Relaxed crystal structures

Sc2Mn2C3 (C2/m), relaxed in r2SCAN:
{"group": "C2/m", "cell": {"a": 10.233, "b": 3.212, "c": 5.274, "beta": 108.24}, "sites": [["Sc", "4i", 0.3869, 0, 0.6887], ["Mn", "4i", 0.1517, 0, 0.8773], ["C", "2a", 0, 0, 0], ["C", "4i", 0.2799, 0, 0.2469]]}

Sc2FeC2 (C2/m), relaxed in r2SCAN:
{"group": "C2/m", "cell": {"a": 10.265, "b": 4.667, "c": 6.36, "beta": 118.7}, "sites": [["Sc", "4i", 0.0331, 0, 0.2641], ["Sc", "4i", 0.3232, 0, 0.9025], ["Fe", "4i", 0.3662, 0, 0.3753], ["C", "4i", 0.1778, 0, 0.0979], ["C", "4i", 0.4827, 0, 0.7129]]}

Sc3MnC3 (Cmcm), relaxed in r2SCAN:
{"group": "Cmcm", "cell": {"a": 8.118, "b": 9.68, "c": 4.703}, "sites": [["Sc", "4c", 0, 0.1084, 0.25], ["Sc", "8g", 0.2192, 0.3806, 0.25], ["Mn", "4c", 0, 0.6923, 0.25], ["C", "4c", 0, 0.8787, 0.25], ["C", "8g", 0.2066, 0.6234, 0.25]]}

Sc3MnC4 (Immm), relaxed in r2SCAN:
{"group": "Immm", "cell": {"a": 3.436, "b": 4.414, "c": 12.042}, "sites": [["Sc", "2a", 0, 0, 0], ["Sc", "4j", 0.5, 0, 0.3096], ["Mn", "2c", 0.5, 0.5, 0], ["C", "8l", 0, 0.3347, 0.3749]]}

ScC (Fm-3m), relaxed in r2SCAN:
{"group": "Fm-3m", "cell": {"a": 4.678}, "sites": [["Sc", "4a", 0, 0, 0], ["C", "4b", 0.5, 0.5, 0.5]]}
